Relaxed structures from a DFT study of an O vacancy near the interface of Hf0.5Zr0.5O2/SiO2 on Si(001)

They can include metastable forms and reference structures, such as a clean host or a free molecule. Learned potentials proposed many of the starting structures, and made any amorphous part.

A periodic cell (H4Hf17O129Si122Zr16, charge +2), relaxed in HSE06:
288
Lattice="10.8885 0 0 0 10.8885 0 1.0861 -0.355 38.0228" pbc="T T T"
O 2.883 2.726 0.171
O 8.341 8.112 0.211
Si 4.064 3.845 0.29
Si 2.04 7.074 0.331
Si 9.481 9.267 0.254
Si 1.63 1.725 0.449
Si 4.137 9.403 0.428
Si 7.214 6.986 0.524
Si 7.549 1.808 0.579
Si 9.212 3.581 0.637
Si 0.274 8.152 1.531
Si 2.859 0.051 1.642
Si 8.509 0.019 1.717
Si 5.703 2.778 1.665
Si 3.048 5.476 1.694
Si 8.332 5.392 1.813
Si 5.652 8.209 1.768
Si 0.131 2.765 1.876
Si 4.301 1.383 2.988
Si 9.816 6.804 2.991
Si 1.549 9.53 3.001
Si 1.591 4.174 3.063
Si 4.355 6.804 3.124
Si 7.06 9.584 3.055
Si 9.806 1.292 3.199
Si 6.948 4.107 3.164
Si 5.656 0.035 4.397
Si 8.371 2.708 4.445
Si 2.953 2.75 4.38
Si 0.238 5.496 4.442
Si 2.93 8.19 4.393
Si 8.431 8.171 4.372
Si 5.659 5.469 4.537
Si 0.277 10.834 4.502
Si 1.627 1.379 5.783
Si 7.003 1.37 5.789
Si 4.271 4.086 5.807
Si 9.755 4.097 5.77
Si 1.587 6.849 5.785
Si 7.077 6.84 5.797
Si 4.305 9.547 5.76
Si 9.755 9.5 5.8
Si 8.381 0.001 7.123
Si 0.233 2.732 7.135
Si 5.656 2.735 7.148
Si 2.928 5.476 7.143
Si 5.681 8.194 7.14
Si 2.97 0.023 7.162
Si 8.41 5.453 7.163
Si 0.223 8.162 7.172
Si 4.33 1.384 8.524
Si 9.734 1.367 8.476
Si 1.577 4.118 8.492
Si 7.018 4.089 8.498
Si 4.313 6.815 8.491
Si 9.758 6.811 8.536
Si 1.588 9.535 8.497
Si 7.043 9.55 8.504
Si 11.072 -0.017 9.835
Si 2.969 2.788 9.845
Si 5.708 0.028 9.876
Si 8.363 2.711 9.861
Si 11.113 5.447 9.89
Si 5.664 5.451 9.868
Si 2.967 8.187 9.862
Si 8.381 8.18 9.885
Si 1.576 1.382 11.074
Si 9.697 4.091 11.197
Si 1.599 6.827 11.216
Si 7 6.821 11.224
Si 4.369 9.538 11.2
Si 7.04 1.363 11.29
Si 4.331 4.11 11.274
Si 9.719 9.542 11.266
Si 2.979 0.09 12.414
Si 11.073 2.657 12.442
Si 2.979 5.523 12.61
Si 8.35 5.466 12.587
Si 5.693 8.185 12.643
Si 11.12 8.175 12.584
Si 8.341 -0.038 12.702
Si 5.689 2.734 12.665
Si 1.54 4.051 13.706
Si 1.68 9.606 13.746
Si 4.292 1.317 13.935
Si 9.794 1.326 13.927
Si 9.741 6.822 13.935
Si 7.021 4.127 14.032
Si 4.262 6.928 14.052
Si 7.013 9.485 14.158
Si 2.63 2.527 15.071
Si 10.946 5.184 15.075
Si 0.57 0.187 15.169
Si 8.734 2.968 15.2
Si 3.289 8.783 15.233
Si 5.108 10.407 15.244
Si 5.859 5.774 15.328
Si 8.252 7.853 15.477
O 1.573 1.398 15.589
O 9.852 4.084 15.663
O 7.071 6.772 15.76
H 0.843 5.804 16.162
O 3.043 3.337 16.413
O 8.182 2.2 16.529
H 5.392 -0.053 16.643
O 11.22 10.257 16.568
O 5.119 5.427 16.733
O 2.504 8.667 16.696
O 8.916 8.111 16.961
Si 1.298 9.374 17.547
O 6.474 3.569 17.887
Si 7.857 2.74 18.02
Si 2.58 3.397 17.962
O 10.043 5.939 17.991
O 1.063 4.003 18.085
Si 5.308 4.657 18.133
Si 9.796 7.525 18.205
O 11.232 8.265 18.23
O 9.215 3.508 18.502
O 2.649 1.918 18.579
O 3.822 4.217 18.634
Si 10.498 4.52 18.644
O 1.974 10.275 18.707
O 7.452 1.545 19.002
O 5.927 5.569 19.319
Si 2.054 0.777 19.535
O 9.024 7.753 19.641
O 11.436 1.267 19.911
O 6.639 10.117 19.995
O 10.706 4.761 20.221
Si 7.513 0.58 20.28
O 9.103 0.272 20.474
Si 6.346 5.215 20.84
O 2.918 0.623 20.887
Si 10.371 1.04 21.076
O 7.798 4.592 21.143
Si 9.194 8.008 21.237
Hf 5.983 8.825 21.307
O 5.263 4.179 21.49
O 6.319 6.688 21.536
O 10.356 8.977 21.611
O 7.057 1.239 21.675
O 3.246 5.783 21.73
Zr 9.708 4.488 21.829
O 10.014 2.425 21.916
O 4.144 8.263 21.972
O 7.837 8.577 22.034
O 9.328 6.614 22.113
O 2.831 3.18 22.224
O 1.548 7.721 22.187
Si 3.877 4.391 22.256
O 11.025 0.305 22.371
Si 3.007 7.209 22.428
O 5.436 10.266 22.616
Hf 3.109 1.076 22.794
Zr 0.683 9.255 23.142
O 11.259 4.802 23.192
Zr 7.554 6.641 23.35
O 2.579 10.001 23.314
Hf 6.567 0.877 23.56
O 4.868 1.941 23.612
O 1.569 1.849 23.774
O 3.828 4.609 23.917
O 6.439 5.026 23.902
Hf 10.416 1.58 23.968
O 8.827 4.891 23.977
O 8.387 2.009 24.05
O 3.314 7.218 24.102
O 5.858 7.611 24.123
Hf 1.825 3.854 24.227
Zr 4.431 9.207 24.152
O 11.439 7.857 24.702
O 10.606 -0.222 24.793
Zr 10.396 6.051 24.759
O 8.681 7.464 24.825
O 6.202 10.185 24.946
O 3.678 0.361 25.135
Zr 7.49 3.641 25.08
Hf 5.018 5.942 25.064
O 10.979 3.081 25.319
O 1.35 5.506 25.496
O 6.552 1.708 25.58
Zr 4.515 2.216 25.764
O 2.682 3.037 25.971
O 5.558 4.041 26.037
Hf 2.115 7.346 26.038
O 3.677 8.788 26.066
O 6.667 6.29 26.416
O 9.745 6.01 26.642
O 3.718 6.075 26.584
O 8.58 9.787 26.574
Zr 6.792 -0.215 26.805
Hf 8.267 7.609 26.82
Hf 10.501 10.445 26.816
O 1.435 0.795 26.948
O 1.252 9.145 26.91
Zr 3.007 10.494 26.943
O 7.959 3.762 26.99
O 9.921 1.472 27.134
Hf 0.913 2.735 27.203
O 4.694 0.907 27.416
O 6.484 8.839 27.65
Zr 6.481 4.937 27.982
O 9.951 7.973 28.027
O 1.815 6.87 28.098
O 7.238 1.149 28.28
O 10.371 3.931 28.269
Hf 8.849 2.523 28.438
O 2.225 3.808 28.416
O 4.897 3.675 28.617
Zr 3.315 5.52 28.55
O 8.02 6.195 28.619
Hf 9.947 5.897 28.764
O 5.165 6.421 28.912
O 2.769 9.663 28.917
O 10.621 10.348 28.947
Zr 11.704 8.538 29.01
Zr 5.579 1.879 29.303
Hf 5.679 8.358 29.44
O 0.942 1.888 29.472
O 7.327 3.506 29.517
O 5.309 10.413 29.782
O 3.702 1.481 29.997
O 10.932 7.053 30.181
O 9.292 1.895 30.336
Hf 2.37 2.996 30.273
O 2.861 5.24 30.481
O 7.25 8.232 30.498
Zr 10.88 0.509 30.632
Hf 3.484 10.335 30.605
O 9.661 4.701 30.88
O 4.273 8.382 31.013
O 1.002 9.349 30.96
O 5.94 2.394 31.362
Zr 8.023 3.286 31.473
O 1.947 0.821 31.728
O 1.176 3.722 31.81
Si 7.584 8.474 32.041
O 3.643 3.389 32.06
Si 10.741 4.619 32.072
O 7.104 4.963 32.159
Hf 10.939 7.983 32.154
O 9.836 -0.095 32.279
O 9.018 7.862 32.329
O 7.357 10.012 32.444
Si 4.897 2.529 32.597
Zr 2.762 5.155 32.566
O 11.482 6.008 32.551
O 7.998 1.758 32.72
O 3.191 9.791 32.816
O 6.438 7.616 32.914
Si 8.427 0.238 33.005
O 4.244 1.095 32.999
Si 2.74 0.441 33.113
O 4.761 5.933 33.071
Hf 4.248 8.03 33.054
O 9.928 3.786 33.237
Si 6.416 5.92 33.214
O 5.457 3.282 33.93
O 11.175 8.674 33.99
O 1.93 0.768 34.433
O 2.378 5.169 34.484
O 8.323 0.079 34.626
O 7.218 5.833 34.615
O 3.278 7.585 34.71
Si 10.067 3.495 34.874
O 11.57 2.898 35.232
O 8.865 2.525 35.303
O 9.239 7.476 35.331
O 3.532 2.503 35.43
Si 10.737 8.135 35.443
Si 5.157 2.767 35.469
O 9.656 4.93 35.494
Si 2.38 6.442 35.477
Si 7.891 1.268 35.636
O 6.273 1.571 35.591
Si 1.996 1.938 35.567
Si 8.494 6.068 35.615
O 11.781 6.96 35.812
O 5.475 3.78 36.705
O 10.816 9.219 36.674
O 2.912 5.958 36.927
O 1.916 1.241 37.023
O 8.232 0.827 37.138
O 7.836 6.039 37.092
H 10.786 3.639 37.332
H 5.882 9.636 37.254
O 4.146 7.924 37.939

A periodic cell (H8Hf34O259Si244Zr32, charge +1, net moment 1 μB), relaxed in HSE06:
577
Lattice="10.8885 10.8885 0 -10.8885 10.8885 0 1.0861 -0.355 38.0228" pbc="T T T"
O -2.561 8.104 0.2
O -8.014 13.609 0.154
O 2.863 13.609 0.152
O -2.552 18.997 0.208
Si 2.025 7.07 0.342
Si -1.423 9.262 0.264
Si -6.834 14.728 0.297
Si 4.038 14.735 0.294
Si -1.412 20.153 0.272
Si 1.616 1.724 0.439
Si -6.772 9.386 0.444
Si 4.126 9.395 0.434
Si 1.612 12.606 0.438
Si 2.021 17.939 0.39
Si -3.692 6.984 0.521
Si -3.663 17.855 0.512
Si -1.693 3.579 0.643
Si -3.367 12.677 0.588
Si 7.53 12.693 0.594
Si -1.695 14.455 0.628
Si 0.259 8.149 1.536
Si -8.047 10.939 1.64
Si 2.846 10.938 1.638
Si 0.257 19.035 1.556
Si 3.034 5.468 1.696
Si -2.396 10.898 1.725
Si 8.495 10.902 1.723
Si -5.201 13.662 1.673
Si 5.682 13.668 1.665
Si 3.039 16.345 1.73
Si -2.573 5.392 1.81
Si -5.248 8.201 1.776
Si 5.649 8.189 1.751
Si -2.559 16.268 1.815
Si 0.12 2.761 1.87
Si 0.116 13.645 1.866
Si -1.088 6.799 2.995
Si -9.351 9.532 3.011
Si 1.538 9.529 3.002
Si -6.605 12.265 2.993
Si 4.286 12.267 2.99
Si -1.086 17.681 3.007
Si 1.576 4.167 3.067
Si -6.539 6.797 3.142
Si 4.347 6.798 3.121
Si -3.843 9.575 3.066
Si 7.046 9.57 3.054
Si 1.571 15.044 3.078
Si -1.092 1.29 3.2
Si -3.956 4.109 3.165
Si -1.093 12.176 3.2
Si -3.951 14.993 3.167
Si -2.53 2.707 4.44
Si 0.224 5.492 4.441
Si -7.969 8.188 4.397
Si -2.469 8.165 4.378
Si 2.921 8.187 4.387
Si -5.248 10.918 4.399
Si 5.642 10.914 4.391
Si -7.949 13.634 4.382
Si -2.529 13.593 4.444
Si 2.94 13.627 4.387
Si 0.225 16.376 4.45
Si -2.473 19.052 4.377
Si -5.236 5.465 4.547
Si -10.622 10.835 4.505
Si 0.267 10.832 4.501
Si -5.24 16.355 4.536
Si -1.146 4.093 5.772
Si 4.261 4.083 5.809
Si -3.82 6.835 5.809
Si 1.577 6.846 5.784
Si -6.595 9.543 5.769
Si -1.142 9.497 5.803
Si 4.293 9.542 5.763
Si -9.273 12.264 5.79
Si -3.897 12.254 5.791
Si 1.616 12.258 5.792
Si 6.992 12.253 5.785
Si -1.147 14.979 5.778
Si 4.26 14.969 5.812
Si -3.826 17.723 5.804
Si 1.576 17.733 5.79
Si -1.144 20.385 5.802
Si 0.221 2.73 7.134
Si 2.918 5.473 7.14
Si -5.217 8.191 7.142
Si 5.669 8.191 7.14
Si -2.516 10.886 7.121
Si 8.371 10.886 7.119
Si -5.243 13.621 7.147
Si 0.222 13.615 7.136
Si 5.646 13.617 7.146
Si 2.918 16.36 7.143
Si -2.486 5.449 7.168
Si 0.216 8.158 7.171
Si -7.929 10.909 7.164
Si 2.961 10.905 7.164
Si -2.49 16.337 7.166
Si 0.213 19.047 7.172
Si -1.165 1.364 8.477
Si -3.88 4.083 8.501
Si 1.567 4.117 8.493
Si -6.585 6.811 8.495
Si -1.136 6.807 8.541
Si 4.301 6.812 8.494
Si -9.311 9.532 8.501
Si -3.854 9.548 8.507
Si 1.579 9.53 8.503
Si 7.033 9.548 8.505
Si -6.568 12.27 8.529
Si -1.164 12.252 8.48
Si 4.321 12.267 8.528
Si -3.882 14.974 8.503
Si 1.567 15.003 8.495
Si -1.14 17.696 8.541
Si 2.958 2.786 9.842
Si 0.176 10.87 9.833
Si 11.063 10.871 9.831
Si 2.959 13.673 9.842
Si -5.233 5.447 9.864
Si 0.218 5.443 9.89
Si 5.654 5.449 9.866
Si -7.93 8.183 9.861
Si -2.515 8.178 9.883
Si 2.959 8.182 9.863
Si 8.371 8.179 9.882
Si -5.187 10.914 9.874
Si 5.7 10.913 9.875
Si -2.533 13.598 9.859
Si 8.355 13.597 9.858
Si 0.215 16.331 9.889
Si 1.566 1.381 11.076
Si 1.567 12.269 11.078
Si -1.197 4.086 11.199
Si -3.895 6.818 11.222
Si 1.592 6.823 11.222
Si 6.992 6.82 11.223
Si -6.527 9.536 11.201
Si 4.361 9.535 11.203
Si -1.198 14.976 11.201
Si 1.591 17.712 11.22
Si 4.321 4.109 11.275
Si -1.176 9.541 11.268
Si 9.711 9.541 11.267
Si -3.856 12.25 11.291
Si 7.033 12.249 11.29
Si 4.322 14.996 11.274
Si 0.178 2.655 12.436
Si -7.916 10.975 12.404
Si 2.972 10.975 12.406
Si 0.178 13.545 12.437
Si -2.546 5.465 12.575
Si 2.97 5.52 12.611
Si -5.202 8.183 12.636
Si 0.225 8.175 12.582
Si 5.686 8.183 12.639
Si -2.547 16.356 12.577
Si 2.97 16.408 12.608
Si 0.224 19.065 12.58
Si -2.552 10.852 12.701
Si 8.336 10.852 12.701
Si -5.207 13.622 12.662
Si 5.682 13.621 12.661
Si 1.534 4.046 13.709
Si -9.217 9.608 13.746
Si 1.671 9.607 13.748
Si 1.535 14.936 13.709
Si -1.156 6.819 13.932
Si -6.606 12.206 13.93
Si -1.099 12.215 13.932
Si 4.283 12.206 13.93
Si 9.789 12.215 13.932
Si -1.155 17.71 13.932
Si -3.874 15.018 14.028
Si 7.017 15.015 14.027
Si -6.632 6.926 14.052
Si 4.256 6.927 14.056
Si -3.88 9.482 14.153
Si 7.008 9.483 14.155
Si 2.624 2.522 15.068
Si 0.047 5.182 15.066
Si 2.625 13.411 15.068
Si 0.048 16.072 15.066
Si 0.567 0.189 15.164
Si -2.161 2.972 15.192
Si -7.605 8.782 15.221
Si 3.283 8.784 15.223
Si -5.787 10.407 15.231
Si 5.102 10.408 15.233
Si 0.566 11.079 15.166
Si -2.161 13.864 15.189
Si -5.03 5.772 15.317
Si 5.857 5.774 15.322
Si -2.645 7.849 15.468
Si 8.244 7.85 15.471
O 1.567 1.399 15.605
O 1.567 12.289 15.604
O -1.045 4.087 15.673
O -1.045 14.977 15.671
O -3.822 6.769 15.775
O 7.067 6.769 15.776
H 0.832 5.806 16.153
H 0.831 16.695 16.155
O 3.047 3.332 16.412
O 3.047 14.219 16.415
O -2.719 13.103 16.524
O 8.17 13.099 16.528
O 0.327 10.262 16.571
H -5.507 10.834 16.632
H 5.382 10.835 16.634
O 0.325 21.147 16.568
O 5.128 5.413 16.735
O 2.504 8.67 16.696
O 5.128 16.294 16.727
O 2.503 19.556 16.693
O -1.975 8.11 16.956
O -1.977 18.998 16.961
Si 1.298 9.378 17.541
Si 1.296 20.264 17.537
O 6.47 14.445 17.931
O -4.414 14.453 17.931
Si 2.582 3.398 17.956
O -0.847 5.942 18
Si -3.027 13.627 18.019
Si 7.861 13.625 18.023
Si 2.582 14.285 17.959
O -0.849 16.829 18.005
O 1.065 4.005 18.086
Si 5.309 4.659 18.14
O 1.066 14.893 18.089
Si 5.308 15.545 18.134
Si -1.093 7.53 18.197
O 0.344 8.268 18.228
Si -1.094 18.418 18.202
O 0.344 19.155 18.228
O -1.67 3.506 18.506
O -1.668 14.392 18.506
O 3.82 4.218 18.637
Si -0.389 4.52 18.642
O -8.242 12.809 18.581
O 2.651 12.81 18.588
O 3.82 15.109 18.637
Si -0.389 15.408 18.645
O -8.918 10.274 18.704
O 1.973 10.275 18.709
O -3.416 12.415 18.988
O 7.477 12.416 19
O -4.966 5.584 19.314
O 5.919 5.582 19.327
Si -8.837 11.664 19.53
Si 2.056 11.664 19.536
O -1.862 7.766 19.638
O -1.86 18.655 19.645
O 0.545 1.263 19.912
O 0.55 12.154 19.915
O -4.246 10.113 19.996
O 6.643 10.114 20.008
O -0.177 4.758 20.221
O -0.177 15.646 20.224
Si -3.369 11.465 20.276
Si 7.519 11.466 20.289
O -1.781 11.155 20.486
O 9.107 11.152 20.499
Si -4.534 5.221 20.83
Si -4.532 16.108 20.841
O -7.971 11.51 20.881
O 2.921 11.508 20.888
Si -0.51 1.039 21.086
O -3.083 4.591 21.127
Si -0.513 11.929 21.082
O -3.081 15.478 21.135
Si -1.69 8.013 21.233
Si -1.689 18.901 21.241
Hf -4.902 8.825 21.311
Hf 5.991 8.823 21.322
O -4.556 6.693 21.53
O 6.337 6.691 21.542
O -5.616 15.072 21.493
O 5.268 15.075 21.479
O -0.521 8.972 21.617
O -0.526 19.865 21.627
O 3.255 5.786 21.736
O -3.832 12.133 21.664
O 7.056 12.132 21.678
O 3.247 16.677 21.72
Zr -1.176 4.489 21.828
Zr -1.172 15.38 21.834
O -0.865 2.426 21.92
O -0.866 13.316 21.919
O -6.744 8.265 21.956
O 4.149 8.265 21.965
O -3.043 8.585 22.034
O 7.848 8.583 22.047
O -1.56 6.614 22.102
O -1.559 17.503 22.109
O 2.835 3.184 22.218
O 1.555 7.72 22.197
O 2.844 14.067 22.215
Si 3.881 15.285 22.243
O 1.549 18.609 22.198
Si 3.885 4.392 22.256
O 0.152 0.308 22.377
Si 3.017 7.212 22.434
O 0.14 11.192 22.373
Si 3.012 18.101 22.427
O -5.457 10.272 22.61
O 5.44 10.269 22.627
Hf -7.778 11.963 22.788
Hf 3.123 11.963 22.795
O 0.378 4.808 23.188
Zr 0.691 9.257 23.151
O 0.382 15.695 23.194
Zr 0.687 20.142 23.16
Zr -3.324 6.649 23.349
O -8.305 10 23.314
O 2.588 10.001 23.317
Zr -3.316 17.538 23.365
Hf -4.32 11.77 23.551
Hf 6.577 11.767 23.569
O -6.024 12.829 23.595
O 4.877 12.83 23.619
O 1.579 1.853 23.778
O 1.579 12.736 23.765
O 3.837 4.607 23.917
O -4.438 5.033 23.881
O 3.833 15.508 23.9
O -4.436 15.922 23.896
Hf -0.463 1.581 23.977
O -2.051 4.898 23.973
Hf -0.463 12.467 23.973
O -2.491 12.892 24.044
O 8.398 12.898 24.047
O -2.047 15.783 23.982
O 3.33 7.222 24.106
O -5.021 7.623 24.11
O 5.869 7.62 24.122
O 3.329 18.114 24.099
Hf 1.83 3.859 24.228
Zr -6.454 9.218 24.158
Zr 4.439 9.216 24.169
Hf 1.839 14.74 24.224
O 0.564 7.862 24.711
O 0.566 18.742 24.718
Zr -0.482 6.055 24.761
O -2.189 7.473 24.816
O -0.266 10.663 24.791
O 10.615 10.669 24.797
Zr -0.475 16.934 24.781
O -2.186 18.349 24.841
O -4.673 10.191 24.932
O 6.225 10.184 24.955
Hf 5.025 16.833 25.047
Hf 5.031 5.946 25.062
O -7.2 11.245 25.132
O 3.699 11.236 25.139
Zr -3.39 14.527 25.079
Zr 7.498 14.533 25.077
O 0.099 3.089 25.318
O 0.103 13.97 25.313
O 1.361 5.51 25.495
O 1.371 16.39 25.502
O -4.339 12.605 25.558
O 6.568 12.595 25.582
Zr -6.376 13.111 25.748
Zr 4.532 13.098 25.779
O 2.686 3.049 25.973
O 2.698 13.913 25.95
O -5.318 14.932 26.022
O 5.571 14.93 26.001
Hf 2.127 7.344 26.054
O -7.201 8.795 26.075
O 3.692 8.785 26.079
Hf 2.137 18.231 26.06
O -4.203 6.288 26.389
O 6.685 6.291 26.407
O -1.133 6.012 26.637
O 3.734 6.077 26.583
O -2.293 9.79 26.559
O 8.612 9.772 26.596
O 3.741 16.95 26.572
O -1.114 16.903 26.665
Hf -2.611 7.615 26.813
Hf 8.293 7.593 26.846
Hf -0.373 10.442 26.821
Hf 10.523 10.465 26.84
Zr -4.082 10.67 26.797
Zr 6.819 10.661 26.818
O 1.45 0.807 26.941
O 1.269 9.143 26.921
O 1.451 11.675 26.934
O 1.256 20.033 26.931
O -2.92 3.767 26.983
Zr -7.877 10.497 26.962
Zr 3.021 10.488 26.962
O -2.911 14.649 26.981
O -0.956 1.491 27.134
O -0.958 12.358 27.127
Hf 0.917 2.747 27.215
Hf 0.924 13.613 27.206
O -6.198 11.825 27.397
O 4.71 11.783 27.417
O -4.385 8.835 27.615
O 6.514 8.829 27.654
Zr -4.398 4.945 27.962
O -0.928 7.975 28.02
Zr -4.398 15.823 27.973
O 1.835 6.875 28.104
O 1.878 17.78 28.108
O -0.938 18.821 28.109
O -3.631 12.046 28.235
O -0.514 3.944 28.27
O 7.255 12.045 28.271
O -0.504 14.814 28.265
O 2.223 3.816 28.427
Hf -2.023 13.408 28.445
O 2.244 14.659 28.388
Hf 8.859 13.416 28.459
O 4.919 14.551 28.549
Zr 3.344 5.514 28.557
O -2.868 6.209 28.604
O -6 14.597 28.585
Zr 3.328 16.38 28.559
O -2.869 17.068 28.623
Hf -0.943 5.901 28.77
Hf -0.934 16.763 28.817
O -5.71 6.421 28.908
O 5.193 6.426 28.916
O -8.124 9.716 28.942
O 2.764 9.683 28.945
O -0.269 10.344 28.938
O 10.611 10.348 28.938
Zr 0.816 8.537 29.024
Zr 0.811 19.417 29.049
Zr -5.299 12.779 29.269
Zr 5.596 12.787 29.298
Hf -5.179 8.362 29.431
O 0.926 1.898 29.467
Hf 5.752 8.346 29.469
O 0.921 12.757 29.452
O -3.591 14.353 29.49
O 7.322 14.407 29.507
O -5.524 10.49 29.696
O 5.362 10.417 29.765
O -7.169 12.416 29.982
O 3.723 12.369 29.978
O 0.041 7.046 30.18
O 0.167 17.838 30.194
Hf 2.351 2.997 30.285
O -1.625 12.752 30.341
O 9.274 12.797 30.342
Hf 2.365 13.862 30.28
O 2.894 15.981 30.448
O 2.867 5.266 30.476
O -3.603 8.236 30.478
O 7.343 8.223 30.49
Hf 3.552 10.343 30.603
Hf -7.319 10.377 30.597
Zr -0.012 11.382 30.639
Zr 10.885 11.386 30.657
O -1.32 15.53 30.831
O -1.246 4.721 30.878
O 4.338 8.396 31.005
O -6.502 8.503 30.972
O 0.934 9.348 30.97
O 0.923 20.255 30.964
O -4.983 13.318 31.345
O 5.877 13.359 31.344
Zr -2.928 14.113 31.48
Zr 7.983 14.2 31.488
O 1.958 0.865 31.697
O 1.952 11.697 31.706
O 1.076 14.564 31.745
O 1.166 3.758 31.808
Si -3.352 8.441 32.047
Si 7.732 8.449 32.033
O 3.628 3.427 32.072
Si -0.168 4.636 32.073
O 3.522 14.241 32.131
Si -0.285 15.383 32.052
O -3.821 4.975 32.171
Hf -0.001 7.989 32.17
O -3.78 15.822 32.159
Hf 0.294 18.75 32.224
O -1.086 10.793 32.285
O 2.401 18.091 32.336
O -1.707 18.768 32.283
O -1.913 7.836 32.352
O 7.47 9.993 32.415
O 9.891 10.989 32.355
O -3.565 9.979 32.451
Zr 2.759 5.203 32.556
O 0.568 6.026 32.562
Si 4.837 13.448 32.596
Si -6.003 13.458 32.6
Zr 2.547 16.06 32.571
O -2.995 12.586 32.723
O 7.905 12.664 32.717
O 0.354 16.705 32.698
O -7.684 9.85 32.797
O 3.194 9.774 32.784
O -4.514 7.608 32.885
O 6.53 7.606 32.879
Hf -6.841 7.966 33.048
Si -2.504 11.091 33.013
Si 8.434 11.175 33.017
O -6.648 12.024 32.99
O 4.259 11.96 32.963
O 4.801 5.95 33.073
Hf 4.271 8.014 33.053
Si 2.75 11.314 33.091
Si -8.153 11.371 33.093
O 4.694 16.807 33.053
O -0.984 3.792 33.228
Si -4.553 5.933 33.211
Si 6.459 5.931 33.202
O -1.08 14.477 33.173
O -5.43 14.187 33.938
O 5.43 14.175 33.929
O 0.255 8.695 33.993
O 0.318 19.598 34.017
O 1.915 0.812 34.406
O 1.943 11.624 34.416
O 2.395 5.213 34.472
O 2.428 16.107 34.521
O -3.717 5.852 34.606
O -2.596 10.937 34.639
O 8.283 10.992 34.631
O -3.638 16.721 34.605
O 3.317 7.617 34.736
Si -0.865 14.31 34.831
Si -0.846 3.512 34.871
O 3.425 18.514 34.901
O 0.664 2.929 35.228
O 0.652 13.738 35.17
O -1.668 7.482 35.331
O -2.063 13.378 35.338
O 8.846 13.425 35.301
O -1.596 18.343 35.338
O 3.514 2.535 35.421
Si -0.172 8.144 35.447
O 3.507 13.386 35.416
O -1.212 15.78 35.394
O -1.269 4.946 35.478
Si 2.393 6.477 35.48
Si 1.98 12.803 35.545
Si -5.747 13.663 35.473
Si 5.127 13.673 35.469
Si 2.457 17.361 35.545
Si -0.111 19.037 35.459
Si 1.98 1.965 35.558
Si -2.439 6.081 35.602
Si 7.862 12.176 35.648
O -4.655 12.443 35.59
O 6.247 12.482 35.609
Si -2.348 16.937 35.59
Si -3.042 12.119 35.653
O 0.896 6.983 35.791
O 0.958 17.891 35.836
O -0.09 9.223 36.681
O -5.416 14.667 36.71
O 5.436 14.687 36.706
O -0.071 20.12 36.695
O 2.895 5.967 36.93
O 1.905 1.254 37.007
O 1.895 12.121 37.007
O 2.894 16.798 37.001
O -3.08 6.048 37.086
O 8.213 11.729 37.144
O -2.989 16.88 37.074
O -2.712 11.68 37.157
H -0.133 3.636 37.332
H -5.036 9.603 37.257
H 5.866 9.628 37.256
H -0.134 14.516 37.316
O 4.13 7.92 37.944
O -6.767 7.9 37.985
